Relaxed surfaces of Cu7Co (Fm-3m)

Miller indices refer to the conventional cell with roughly a = 7.1 Å. A slab's termination, or an adsorbate's site, needn't be the most stable one. Unless it was free, the lattice is the bulk crystal's, which may come from another functional.

A (111) slab (6 Co and 42 Cu atoms), relaxed in r2SCAN with the first 16 atoms held:
48
Lattice="5.0675 0 0 0 8.7772 0 0 0 24.484" pbc="T T F"
Cu 1.267 0.731 11.208
Cu 3.801 0.731 11.208
Cu 0 2.926 11.208
Cu 2.534 2.926 11.208
Cu 1.267 5.12 11.208
Cu 3.801 5.12 11.208
Cu 0 7.314 11.208
Cu 2.534 7.314 11.208
Cu 0 1.463 13.276
Co 2.534 1.463 13.276
Cu 1.267 3.657 13.276
Cu 3.801 3.657 13.276
Co 0 5.851 13.276
Cu 2.534 5.851 13.276
Cu 1.267 8.046 13.276
Cu 3.801 8.046 13.276
Cu 0 1.466 7.101
Cu 2.534 1.464 7.118
Cu 1.266 3.658 7.1
Cu 3.801 3.658 7.1
Cu 0 5.853 7.118
Cu 2.534 5.854 7.101
Cu 1.268 8.046 7.1
Cu 3.8 8.046 7.1
Co 0 0.001 9.135
Cu 1.265 2.196 9.15
Cu 3.803 2.196 9.15
Cu 0 4.387 9.15
Co 2.534 4.389 9.135
Cu 1.269 6.585 9.15
Cu 3.799 6.585 9.15
Cu 2.534 8.776 9.15
Cu 0 0 15.329
Cu 1.266 2.195 15.339
Cu 3.802 2.195 15.339
Cu 0 4.38 15.338
Cu 2.534 4.389 15.329
Cu 1.268 6.583 15.339
Cu 3.8 6.583 15.339
Cu 2.534 8.768 15.338
Cu 1.267 0.725 17.377
Cu 3.801 0.725 17.377
Co 0 2.915 17.416
Cu 2.534 2.921 17.381
Cu 1.267 5.114 17.377
Cu 3.8 5.114 17.377
Cu 0 7.31 17.381
Co 2.534 7.303 17.416

A (100) slab (4 Co and 28 Cu atoms, net moment 0.2 μB), relaxed in r2SCAN with the first 16 atoms held:
32
Lattice="5.0675 0 0 0 5.0675 0 0 0 26.6815" pbc="T T F"
Cu 1.267 1.267 10.653
Cu 3.801 1.267 10.653
Cu 1.267 3.801 10.653
Cu 3.801 3.801 10.653
Co 0 0 12.445
Cu 2.534 0 12.445
Cu 0 2.534 12.445
Cu 2.534 2.534 12.445
Cu 1.267 1.267 14.237
Cu 3.801 1.267 14.237
Cu 1.267 3.801 14.237
Cu 3.801 3.801 14.237
Cu 0 0 16.028
Cu 2.534 0 16.028
Cu 0 2.534 16.028
Co 2.534 2.534 16.028
Cu 1.269 1.269 7.129
Cu 3.799 1.269 7.129
Cu 1.269 3.799 7.129
Cu 3.799 3.799 7.129
Cu 0 0 8.855
Cu 2.534 0 8.866
Cu 0 2.534 8.866
Co 2.534 2.534 8.851
Cu 1.267 1.267 17.824
Cu 3.8 1.267 17.824
Cu 1.267 3.8 17.824
Cu 3.8 3.8 17.824
Co 0 0 19.584
Cu 2.534 0 19.56
Cu 0 2.534 19.56
Cu 2.534 2.534 19.56

A (110) slab (6 Co and 42 Cu atoms, net moment 0.3 μB), relaxed in r2SCAN with the first 16 atoms held:
48
Lattice="5.0675 0 0 0 7.1665 0 0 0 28.0757" pbc="T T F"
Cu 1.267 1.792 12.138
Cu 3.801 1.792 12.138
Cu 1.267 5.375 12.138
Cu 3.801 5.375 12.138
Cu 0 0 13.404
Cu 2.534 0 13.404
Co 0 3.583 13.404
Cu 2.534 3.583 13.404
Cu 1.267 1.792 14.671
Cu 3.801 1.792 14.671
Cu 1.267 5.375 14.671
Cu 3.801 5.375 14.671
Cu 0 0 15.938
Co 2.534 0 15.938
Cu 0 3.583 15.938
Cu 2.534 3.583 15.938
Cu 1.268 1.788 7.153
Cu 3.8 1.788 7.153
Cu 1.268 5.379 7.153
Cu 3.8 5.379 7.153
Cu 0 0 8.302
Cu 2.534 0 8.301
Co 0 3.583 8.291
Cu 2.534 3.583 8.291
Cu 1.265 1.793 9.615
Cu 3.802 1.793 9.615
Cu 1.265 5.374 9.615
Cu 3.802 5.374 9.615
Cu 0 0 10.872
Co 2.534 0 10.866
Cu 0 3.583 10.863
Cu 2.534 3.583 10.863
Cu 1.269 1.793 17.211
Cu 3.799 1.793 17.211
Cu 1.269 5.373 17.211
Cu 3.799 5.373 17.211
Cu 0 0 18.438
Cu 2.534 0 18.463
Co 0 3.583 18.467
Cu 2.534 3.583 18.453
Cu 1.264 1.799 19.782
Cu 3.803 1.799 19.782
Cu 1.264 5.368 19.782
Cu 3.803 5.368 19.782
Cu 0 0 20.873
Co 2.534 0 20.917
Cu 0 3.583 20.924
Cu 2.534 3.583 20.898

A (311) slab (10 Co and 70 Cu atoms), relaxed in r2SCAN with the first 32 atoms held:
80
Lattice="8.7772 0 0 -2.9257 9.7036 0 0 0 23.8636" pbc="T T F"
Cu 1.463 1.764 10.311
Cu 5.851 1.764 10.311
Cu 0.731 4.19 10.311
Cu 5.12 4.19 10.311
Cu 0 6.616 10.311
Cu 4.389 6.616 10.311
Cu -0.731 9.042 10.311
Cu 3.657 9.042 10.311
Co 0 0 11.392
Cu 4.389 0 11.392
Cu -0.731 2.426 11.392
Cu 3.657 2.426 11.392
Co -1.463 4.852 11.392
Cu 2.926 4.852 11.392
Cu -2.194 7.278 11.392
Cu 2.194 7.278 11.392
Cu 2.194 0.662 12.472
Cu 6.583 0.662 12.472
Cu 1.463 3.087 12.472
Cu 5.851 3.087 12.472
Cu 0.731 5.513 12.472
Cu 5.12 5.513 12.472
Cu 0 7.939 12.472
Cu 4.389 7.939 12.472
Cu 0 1.323 13.552
Co 4.389 1.323 13.552
Cu -0.731 3.749 13.552
Cu 3.657 3.749 13.552
Cu -1.463 6.175 13.552
Co 2.926 6.175 13.552
Cu -2.194 8.601 13.552
Cu 2.194 8.601 13.552
Co 7.322 2.203 7.142
Co 5.859 7.054 7.142
Cu 2.918 2.208 7.192
Cu 2.19 4.625 7.191
Cu 6.579 4.626 7.185
Cu 1.455 7.06 7.192
Cu 0.727 9.477 7.191
Cu 5.117 9.478 7.185
Cu 1.455 0.438 8.118
Cu 5.849 0.437 8.122
Cu 0.723 2.865 8.12
Cu 5.116 2.868 8.123
Cu -0.007 5.29 8.118
Cu 4.386 5.289 8.122
Cu -0.739 7.717 8.12
Cu 3.653 7.72 8.123
Cu 3.674 1.107 9.244
Cu 8.059 1.107 9.241
Co 2.943 3.534 9.236
Cu 7.33 3.528 9.242
Cu 2.211 5.959 9.244
Cu 6.597 5.959 9.241
Co 1.48 8.386 9.236
Cu 5.867 8.38 9.242
Cu 2.175 1.983 14.613
Cu 6.571 1.982 14.621
Cu 1.445 4.401 14.613
Cu 5.834 4.406 14.611
Cu 0.712 6.835 14.613
Cu 5.108 6.833 14.621
Cu -0.017 9.253 14.613
Cu 4.371 9.257 14.611
Cu 5.124 0.22 15.736
Cu 4.391 2.649 15.736
Cu 3.661 5.072 15.736
Cu 2.928 7.501 15.736
Cu 0.726 0.219 15.753
Co 0.022 2.653 15.788
Cu -0.737 5.071 15.753
Co -1.441 7.505 15.788
Cu 2.921 0.88 16.655
Cu 7.306 0.873 16.672
Cu 2.218 3.316 16.678
Cu 6.57 3.312 16.672
Cu 1.458 5.732 16.655
Cu 5.843 5.725 16.672
Cu 0.755 8.167 16.678
Cu 5.107 8.163 16.672
